Relaxed structures from a DFT study of the aqueous cleavage of the Si-C bond of Si(OH)2F-CH2SiH3 (a cluster model of SiC or SiCO) by OH⁻; 3 further explicit waters

They can include metastable forms and fragments. Learned potentials proposed many of the starting structures.

The reactants' complex (1 C, 1 F, 14 H, 6 O and 2 Si atoms, charge -1, singlet), relaxed in B3LYP-D4 in a continuum of water:
24
pbc="F F F"
O -0.612 0.271 -0.755
Si 0.096 1.264 0.268
O -0.365 1.014 1.834
F -0.379 2.806 -0.057
C 1.951 1.301 0.2
Si 2.813 -0.357 0.306
O -2.475 -0.779 1.938
O -0.862 -2.24 0.151
O 0.512 -0.247 -3.107
O -3.273 0.274 -0.541
H 0.099 -0.044 -2.218
H -1.139 0.412 1.965
H 2.262 1.782 -0.744
H 2.322 1.939 1.022
H 4.287 -0.188 0.407
H 2.363 -1.126 1.497
H 2.532 -1.18 -0.9
H -2.96 -0.366 1.188
H 0.003 -2.533 0.473
H -1.935 -1.462 1.481
H -0.705 -1.327 -0.226
H 1.327 -0.722 -2.888
H -2.284 0.319 -0.695
H -3.58 1.191 -0.601

The products' complex (1 C, 1 F, 14 H, 6 O and 2 Si atoms, charge -1, singlet), relaxed in B3LYP-D4 in a continuum of water:
24
pbc="F F F"
O 0.011 1.607 -2.271
Si -0.757 1.903 -0.856
O -2.131 0.977 -0.87
F -1.314 3.426 -1.074
C -0.316 -2.152 -0.646
Si -0.63 -1.997 1.188
O -1.082 1.689 2.832
O 0.098 1.794 0.463
O 2.421 0.608 0.526
O 2.245 0.064 -2.126
H 0.81 1.018 -2.251
H -2.512 0.761 -0.007
H -1.223 -2.499 -1.167
H 0.494 -2.875 -0.838
H -1.746 -1.056 1.475
H -0.993 -3.316 1.776
H 0.578 -1.504 1.902
H -0.643 1.719 1.931
H -0.021 -1.183 -1.074
H -1.527 0.83 2.855
H 2.317 -0.17 1.094
H 1.517 1.062 0.535
H 2.393 0.165 -1.148
H 2.013 -0.869 -2.249

An intermediate (1 C, 1 F, 14 H, 6 O and 2 Si atoms, charge -1, singlet), relaxed in B3LYP-D4 in a continuum of water:
24
pbc="F F F"
O 0.432 -0.554 0.983
Si 0.259 0.904 0.006
O -0.635 -0.031 -1.102
F -0.107 2.316 -1.031
C 2.107 1.167 -0.26
Si 2.779 0.263 -1.746
O -1.675 -2.075 1.712
O -2.308 -2.177 -1.031
O -2.698 0.437 2.472
O -0.511 1.716 1.285
H 0.991 -0.419 1.76
H -0.951 0.507 -1.841
H 2.674 0.813 0.617
H 2.332 2.238 -0.397
H 2.577 -1.207 -1.631
H 2.12 0.709 -3.003
H 4.243 0.489 -1.915
H -2.474 -0.497 2.261
H -1.873 -2.909 -1.493
H -1.663 -1.426 -1.076
H -2.045 -2.279 0.827
H -1.945 0.934 2.079
H -0.867 -1.541 1.481
H -0.761 2.621 1.045
